Relaxed structures from a DFT study of S substituting for Si at the (110) twin boundary in MnP-type NiSi

They can include metastable forms and reference structures, such as a clean host or a free molecule. Learned potentials proposed many of the starting structures, and made any amorphous part.

A slab (Ni72SSi71), relaxed in r2SCAN with the first 24 atoms held:
144
Lattice="5.5689 6.1081 0 -5.5689 6.1081 0 0 0 37.12" pbc="T T F"
Si -1.821 2.359 17.306
Si -1.821 8.467 17.306
Ni 0.339 1.717 17.931
Ni -2.386 4.613 17.909
Ni 3.183 4.613 17.909
Ni 0.339 7.825 17.931
Si 1.032 3.9 18.268
Si 1.032 10.008 18.268
Si -3.737 6.305 18.835
Si 1.832 6.305 18.835
Ni -0.304 5.476 19.248
Ni -3.089 8.527 19.225
Ni 2.48 8.527 19.225
Ni -0.304 11.584 19.248
Si -0.96 3.261 19.644
Si -0.96 9.369 19.644
Si -1.754 6.962 20.218
Si 3.815 6.962 20.218
Ni -2.452 4.786 20.535
Ni 3.117 4.786 20.535
Ni 0.395 1.574 20.56
Ni 0.395 7.682 20.56
Si -4.607 5.432 21.175
Si 0.962 5.431 21.175
Si -1.677 5.71 6.49
Si 3.892 5.71 6.489
Ni 0.269 0.66 6.886
Ni -2.465 3.622 6.941
Ni 3.104 3.622 6.941
Ni 0.269 6.769 6.886
Si 0.973 2.778 7.087
Si 0.974 8.886 7.087
Si -3.853 5.213 7.541
Si 1.716 5.213 7.541
Ni -3.095 7.35 8.018
Ni 2.474 7.351 8.018
Ni -0.345 4.443 8.069
Ni -0.345 10.551 8.069
Si -0.965 6.735 8.69
Si 4.604 6.735 8.69
Si -1.858 2.964 8.976
Si -1.858 9.072 8.976
Ni 0.362 2.296 9.462
Ni -2.45 5.239 9.474
Ni 3.119 5.239 9.474
Ni 0.362 8.404 9.462
Si 0.936 4.531 9.972
Si 0.936 10.639 9.972
Si -3.679 6.989 10.334
Si 1.89 6.989 10.334
Ni 2.451 3.125 10.917
Ni -0.331 6.237 10.871
Ni 5.238 6.237 10.871
Ni 2.451 9.233 10.917
Si -0.925 2.39 11.377
Si -0.925 8.498 11.377
Si -1.856 4.84 11.762
Si 3.713 4.84 11.762
Ni 0.349 4.1 12.249
Ni 0.349 10.208 12.249
Ni -2.437 7.091 12.315
Ni 3.132 7.091 12.315
Si -4.626 6.366 12.769
Si 0.943 6.366 12.769
Si 1.858 2.694 13.175
Si 1.858 8.802 13.175
Ni -0.328 1.971 13.664
Ni -3.114 4.955 13.697
Ni 2.455 4.955 13.697
Ni -0.328 8.079 13.663
Si -0.922 4.229 14.15
Si -0.922 10.338 14.15
Si -1.835 6.655 14.596
Si 3.734 6.655 14.596
Ni -5.215 5.934 15.037
Ni 0.354 5.934 15.036
Ni -2.43 2.809 15.074
Ni -2.43 8.917 15.074
Si 0.942 2.054 15.607
Si 0.942 8.162 15.607
Si -3.676 4.531 15.966
Si 1.893 4.531 15.965
Ni -0.318 3.79 16.379
Ni -0.318 9.898 16.379
Ni -3.121 6.758 16.513
Ni 2.448 6.758 16.514
Si -0.886 6.075 16.999
Si 4.683 6.076 16.999
Si 1.894 3.035 21.457
Si 1.901 9.142 21.47
Ni -0.348 3.729 21.95
Ni -0.333 9.826 21.957
Ni -3.106 6.859 22.112
Ni 2.464 6.857 22.123
Si -0.89 1.498 22.507
Si -0.889 7.595 22.504
Si 3.745 5.128 22.847
Si -1.846 5.128 22.872
Ni -2.436 2.906 23.436
Ni -5.213 5.883 23.411
Ni 0.347 5.879 23.423
Ni -2.432 9.009 23.414
Si 0.955 3.614 23.841
Si 0.955 9.746 23.88
Si -3.718 7.318 24.337
Si 1.85 7.322 24.346
Ni -0.336 8.051 24.749
Ni -0.333 1.93 24.759
Ni -3.115 5.069 24.817
Ni 2.463 5.061 24.754
Si 4.65 5.797 25.33
Si -0.925 5.823 25.36
Si -1.854 3.347 25.681
Si -1.853 9.454 25.664
Ni 0.349 4.087 26.086
Ni -2.456 7.202 26.236
Ni 3.144 7.204 26.244
Ni 0.335 10.186 26.161
Si 0.889 1.805 26.721
Si 0.91 7.924 26.702
Si 1.856 5.487 26.981
Si -3.727 5.491 27.129
Ni 2.404 3.261 27.538
Ni 2.446 9.354 27.605
Ni -0.28 6.201 27.678
Ni 5.235 6.186 27.653
Si -0.941 3.981 27.979
Si -1.05 10.096 28.039
Si -1.862 7.641 28.515
Si 3.818 7.683 28.498
Ni 0.36 2.336 28.931
Ni 3.016 5.517 28.91
Ni 0.272 8.437 28.888
Ni -2.415 5.403 28.977
Si -4.572 6.25 29.591
S 1.044 6.376 29.73
Si 1.674 10.017 29.826
Si 1.966 3.704 29.85
Ni -0.106 4.645 29.967
Ni 2.392 7.929 30.137
Ni -0.397 10.721 30.063
Ni -3.131 7.715 30.278
Si -1.582 3.221 30.555
Si -1.405 8.944 30.792
